Relaxed structures: Nb7Au

In Nb7Au, one Nb atom in 28 (site 3 of 3) was replaced by Sc, Ti or Ta. All runs used one cell of 32 atoms, in which the atoms and the lattice relaxed.

Nb7Au (P4/mmm), relaxed in r2SCAN (our DFT code):
{"group": "P4/mmm", "cell": {"a": 6.523, "c": 3.365}, "sites": [["Au", "1c", 0.5, 0.5, 0], ["Nb", "1a", 0, 0, 0], ["Nb", "2f", 0, 0.5, 0], ["Nb", "4k", 0.244, 0.244, 0.5]]}

Nb7Au (P4/mmm), relaxed in PBEsol (our DFT code):
{"group": "P4/mmm", "cell": {"a": 6.458, "c": 3.344}, "sites": [["Au", "1c", 0.5, 0.5, 0], ["Nb", "1a", 0, 0, 0], ["Nb", "2f", 0, 0.5, 0], ["Nb", "4k", 0.2443, 0.2443, 0.5]]}

Nb7Au (P4/mmm), relaxed in SOGGA (VASP):
{"group": "P4/mmm", "cell": {"a": 6.433, "c": 3.333}, "sites": [["Au", "1c", 0.5, 0.5, 0], ["Nb", "1a", 0, 0, 0], ["Nb", "2f", 0, 0.5, 0], ["Nb", "4k", 0.2447, 0.2447, 0.5]]}

Nb7Au (P4/mmm), relaxed in HSE06 (our DFT code):
{"group": "P4/mmm", "cell": {"a": 6.519, "c": 3.335}, "sites": [["Au", "1c", 0.5, 0.5, 0], ["Nb", "1a", 0, 0, 0], ["Nb", "2f", 0, 0.5, 0], ["Nb", "4k", 0.2429, 0.2429, 0.5]]}

Sc substituting for Nb (site 3 of 3) in Nb7Au (P4/mmm), 1 in 28, relaxed in r2SCAN (our DFT code):
{"group": "Imm2", "cell": {"a": 9.256, "b": 13.458, "c": 9.243}, "sites": [["Au", "4d", 0, 0.1282, 0.4985], ["Au", "4d", 0, 0.3713, 0.5021], ["Nb", "2a", 0, 0, 0.2465], ["Nb", "2a", 0, 0, 0.7531], ["Nb", "2b", 0, 0.5, 0.7569], ["Nb", "4c", 0.2433, 0, 0.9992], ["Nb", "4c", 0.2452, 0.5, 0.999], ["Nb", "4d", 0, 0.1248, 0.0008], ["Nb", "4d", 0, 0.25, 0.7561], ["Nb", "4d", 0, 0.251, 0.2432], ["Nb", "4d", 0, 0.3749, 0.0013], ["Nb", "8e", 0.2427, 0.2492, 0.9981], ["Nb", "8e", 0.2445, 0.1278, 0.7481], ["Nb", "8e", 0.2493, 0.3754, 0.7503], ["Sc", "2b", 0, 0.5, 0.2571]]}

Sc substituting for Nb (site 3 of 3) in Nb7Au (P4/mmm), 1 in 28, relaxed in PBEsol (our DFT code):
{"group": "Imm2", "cell": {"a": 9.163, "b": 13.362, "c": 9.158}, "sites": [["Au", "4d", 0, 0.1279, 0.4985], ["Au", "4d", 0, 0.372, 0.5023], ["Nb", "2a", 0, 0, 0.2463], ["Nb", "2a", 0, 0, 0.7531], ["Nb", "2b", 0, 0.5, 0.7572], ["Nb", "4c", 0.2432, 0, 0.9991], ["Nb", "4c", 0.245, 0.5, 0.9991], ["Nb", "4d", 0, 0.1249, 0.0006], ["Nb", "4d", 0, 0.25, 0.7561], ["Nb", "4d", 0, 0.2511, 0.2434], ["Nb", "4d", 0, 0.3749, 0.0013], ["Nb", "8e", 0.243, 0.2493, 0.9983], ["Nb", "8e", 0.2448, 0.1276, 0.7481], ["Nb", "8e", 0.2494, 0.3753, 0.7502], ["Sc", "2b", 0, 0.5, 0.2561]]}

Sc substituting for Nb (site 3 of 3) in Nb7Au (P4/mmm), 1 in 28, relaxed in SOGGA (VASP):
{"group": "Imm2", "cell": {"a": 9.133, "b": 13.318, "c": 9.12}, "sites": [["Au", "4d", 0, 0.1284, 0.4986], ["Au", "4d", 0, 0.3714, 0.5025], ["Nb", "2a", 0, 0, 0.2467], ["Nb", "2a", 0, 0, 0.7526], ["Nb", "2b", 0, 0.5, 0.7565], ["Nb", "4c", 0.2439, 0, 0.9992], ["Nb", "4c", 0.2458, 0.5, 0.9989], ["Nb", "4d", 0, 0.1248, 0.0006], ["Nb", "4d", 0, 0.25, 0.756], ["Nb", "4d", 0, 0.251, 0.2437], ["Nb", "4d", 0, 0.375, 0.0011], ["Nb", "8e", 0.2433, 0.2493, 0.9984], ["Nb", "8e", 0.245, 0.1276, 0.7482], ["Nb", "8e", 0.2494, 0.3752, 0.7502], ["Sc", "2b", 0, 0.5, 0.2563]]}

Sc substituting for Nb (site 3 of 3) in Nb7Au (P4/mmm), 1 in 28, relaxed in HSE06 (our DFT code):
{"group": "Imm2", "cell": {"a": 9.24, "b": 13.382, "c": 9.221}, "sites": [["Au", "4d", 0, 0.1287, 0.4987], ["Au", "4d", 0, 0.3704, 0.5022], ["Nb", "2a", 0, 0, 0.2462], ["Nb", "2a", 0, 0, 0.7536], ["Nb", "2b", 0, 0.5, 0.7574], ["Nb", "4c", 0.2429, 0, 0.9992], ["Nb", "4c", 0.245, 0.5, 0.9983], ["Nb", "4d", 0, 0.1248, 0.0009], ["Nb", "4d", 0, 0.25, 0.7569], ["Nb", "4d", 0, 0.2508, 0.2422], ["Nb", "4d", 0, 0.375, 0.0013], ["Nb", "8e", 0.2417, 0.2492, 0.9978], ["Nb", "8e", 0.244, 0.1281, 0.7482], ["Nb", "8e", 0.2493, 0.3754, 0.7504], ["Sc", "2b", 0, 0.5, 0.2577]]}

Ti substituting for Nb (site 3 of 3) in Nb7Au (P4/mmm), 1 in 28, relaxed in r2SCAN (our DFT code):
{"group": "Imm2", "cell": {"a": 9.234, "b": 13.426, "c": 9.214}, "sites": [["Au", "4d", 0, 0.1242, 0.4996], ["Au", "4d", 0, 0.3783, 0.4978], ["Nb", "2a", 0, 0, 0.2443], ["Nb", "2a", 0, 0, 0.756], ["Nb", "2b", 0, 0.5, 0.7576], ["Nb", "4c", 0.2426, 0.5, 0.0018], ["Nb", "4c", 0.2435, 0, 0.9989], ["Nb", "4d", 0, 0.1255, 0.0004], ["Nb", "4d", 0, 0.2505, 0.7548], ["Nb", "4d", 0, 0.2512, 0.2445], ["Nb", "4d", 0, 0.3752, 0.0022], ["Nb", "8e", 0.2448, 0.2495, 0.9993], ["Nb", "8e", 0.2489, 0.1255, 0.7496], ["Nb", "8e", 0.2496, 0.3754, 0.7503], ["Ti", "2b", 0, 0.5, 0.2451]]}

Ti substituting for Nb (site 3 of 3) in Nb7Au (P4/mmm), 1 in 28, relaxed in PBEsol (our DFT code):
{"group": "Imm2", "cell": {"a": 9.145, "b": 13.336, "c": 9.125}, "sites": [["Au", "4d", 0, 0.1247, 0.4996], ["Au", "4d", 0, 0.378, 0.4979], ["Nb", "2a", 0, 0, 0.2444], ["Nb", "2a", 0, 0, 0.7557], ["Nb", "2b", 0, 0.5, 0.7575], ["Nb", "4c", 0.243, 0.5, 0.0016], ["Nb", "4c", 0.2436, 0, 0.9989], ["Nb", "4d", 0, 0.1254, 0.0003], ["Nb", "4d", 0, 0.2505, 0.7549], ["Nb", "4d", 0, 0.2512, 0.2445], ["Nb", "4d", 0, 0.3753, 0.0022], ["Nb", "8e", 0.2449, 0.2495, 0.9994], ["Nb", "8e", 0.2491, 0.1254, 0.7497], ["Nb", "8e", 0.2497, 0.3753, 0.7503], ["Ti", "2b", 0, 0.5, 0.2452]]}

Ti substituting for Nb (site 3 of 3) in Nb7Au (P4/mmm), 1 in 28, relaxed in SOGGA (VASP):
{"group": "Imm2", "cell": {"a": 9.111, "b": 13.294, "c": 9.089}, "sites": [["Au", "4d", 0, 0.1246, 0.4996], ["Au", "4d", 0, 0.3781, 0.4981], ["Nb", "2a", 0, 0, 0.2447], ["Nb", "2a", 0, 0, 0.7553], ["Nb", "2b", 0, 0.5, 0.7571], ["Nb", "4c", 0.2435, 0.5, 0.0014], ["Nb", "4c", 0.2439, 0, 0.9989], ["Nb", "4d", 0, 0.1254, 0.0002], ["Nb", "4d", 0, 0.2505, 0.7546], ["Nb", "4d", 0, 0.2511, 0.245], ["Nb", "4d", 0, 0.3752, 0.0022], ["Nb", "8e", 0.2453, 0.2495, 0.9994], ["Nb", "8e", 0.2492, 0.1254, 0.7496], ["Nb", "8e", 0.2497, 0.3753, 0.7503], ["Ti", "2b", 0, 0.5, 0.2454]]}

Ti substituting for Nb (site 3 of 3) in Nb7Au (P4/mmm), 1 in 28, relaxed in HSE06 (our DFT code):
{"group": "Imm2", "cell": {"a": 9.215, "b": 13.339, "c": 9.2}, "sites": [["Au", "4d", 0, 0.1237, 0.4997], ["Au", "4d", 0, 0.3781, 0.4979], ["Nb", "2a", 0, 0, 0.2436], ["Nb", "2a", 0, 0, 0.7568], ["Nb", "2b", 0, 0.5, 0.7583], ["Nb", "4c", 0.2415, 0.5, 0.002], ["Nb", "4c", 0.2426, 0, 0.9988], ["Nb", "4d", 0, 0.1256, 0.0005], ["Nb", "4d", 0, 0.2503, 0.7555], ["Nb", "4d", 0, 0.2511, 0.2437], ["Nb", "4d", 0, 0.375, 0.0022], ["Nb", "8e", 0.2441, 0.2495, 0.9991], ["Nb", "8e", 0.2489, 0.1255, 0.7497], ["Nb", "8e", 0.2496, 0.3755, 0.7504], ["Ti", "2b", 0, 0.5, 0.2442]]}

Ta substituting for Nb (site 3 of 3) in Nb7Au (P4/mmm), 1 in 28, relaxed in r2SCAN (our DFT code):
{"group": "Imm2", "cell": {"a": 9.23, "b": 13.449, "c": 9.225}, "sites": [["Au", "4d", 0, 0.1241, 0.5002], ["Au", "4d", 0, 0.3766, 0.5005], ["Nb", "2a", 0, 0, 0.2436], ["Nb", "2a", 0, 0, 0.7561], ["Nb", "2b", 0, 0.5, 0.2435], ["Nb", "4c", 0.2429, 0.5, 0.9988], ["Nb", "4c", 0.2436, 0, 0.0006], ["Nb", "4d", 0, 0.1252, 0.9997], ["Nb", "4d", 0, 0.2501, 0.2446], ["Nb", "4d", 0, 0.2507, 0.7558], ["Nb", "4d", 0, 0.3748, 0.9998], ["Nb", "8e", 0.2444, 0.2499, 0.0002], ["Nb", "8e", 0.2494, 0.1252, 0.2501], ["Nb", "8e", 0.25, 0.1248, 0.7499], ["Ta", "2b", 0, 0.5, 0.7557]]}

Ta substituting for Nb (site 3 of 3) in Nb7Au (P4/mmm), 1 in 28, relaxed in PBEsol (our DFT code):
{"group": "Imm2", "cell": {"a": 9.138, "b": 13.369, "c": 9.135}, "sites": [["Au", "4d", 0, 0.1246, 0.4997], ["Au", "4d", 0, 0.3759, 0.4998], ["Nb", "2a", 0, 0, 0.2442], ["Nb", "2a", 0, 0, 0.7559], ["Nb", "2b", 0, 0.5, 0.756], ["Nb", "4c", 0.2433, 0.5, 0.001], ["Nb", "4c", 0.244, 0, 0.9995], ["Nb", "4d", 0, 0.1251, 0.0002], ["Nb", "4d", 0, 0.25, 0.7553], ["Nb", "4d", 0, 0.2506, 0.2443], ["Nb", "4d", 0, 0.3749, 0.0001], ["Nb", "8e", 0.2444, 0.25, 0.9998], ["Nb", "8e", 0.2494, 0.1252, 0.7499], ["Nb", "8e", 0.25, 0.1249, 0.25], ["Ta", "2b", 0, 0.5, 0.245]]}

Ta substituting for Nb (site 3 of 3) in Nb7Au (P4/mmm), 1 in 28, relaxed in SOGGA (VASP):
{"group": "Imm2", "cell": {"a": 9.103, "b": 13.33, "c": 9.099}, "sites": [["Au", "4d", 0, 0.1245, 0.4997], ["Au", "4d", 0, 0.3759, 0.4999], ["Nb", "2a", 0, 0, 0.2445], ["Nb", "2a", 0, 0, 0.7555], ["Nb", "2b", 0, 0.5, 0.7557], ["Nb", "4c", 0.2438, 0.5, 0.0009], ["Nb", "4c", 0.2444, 0, 0.9995], ["Nb", "4d", 0, 0.1252, 0.0003], ["Nb", "4d", 0, 0.25, 0.7549], ["Nb", "4d", 0, 0.2506, 0.2448], ["Nb", "4d", 0, 0.3748, 0], ["Nb", "8e", 0.2449, 0.25, 0.9998], ["Nb", "8e", 0.2494, 0.1252, 0.7499], ["Nb", "8e", 0.25, 0.1249, 0.25], ["Ta", "2b", 0, 0.5, 0.2453]]}

Ta substituting for Nb (site 3 of 3) in Nb7Au (P4/mmm), 1 in 28, relaxed in HSE06 (our DFT code):
{"group": "Imm2", "cell": {"a": 9.22, "b": 13.348, "c": 9.217}, "sites": [["Au", "4d", 0, 0.1234, 0.4998], ["Au", "4d", 0, 0.3771, 0.4997], ["Nb", "2a", 0, 0, 0.2428], ["Nb", "2a", 0, 0, 0.7574], ["Nb", "2b", 0, 0.5, 0.7576], ["Nb", "4c", 0.2417, 0.5, 0.0012], ["Nb", "4c", 0.2424, 0, 0.9994], ["Nb", "4d", 0, 0.1253, 0.0004], ["Nb", "4d", 0, 0.25, 0.7563], ["Nb", "4d", 0, 0.2506, 0.2434], ["Nb", "4d", 0, 0.3746, 0.0001], ["Nb", "8e", 0.2436, 0.2499, 0.9997], ["Nb", "8e", 0.2492, 0.1253, 0.7499], ["Nb", "8e", 0.25, 0.1248, 0.2501], ["Ta", "2b", 0, 0.5, 0.2433]]}
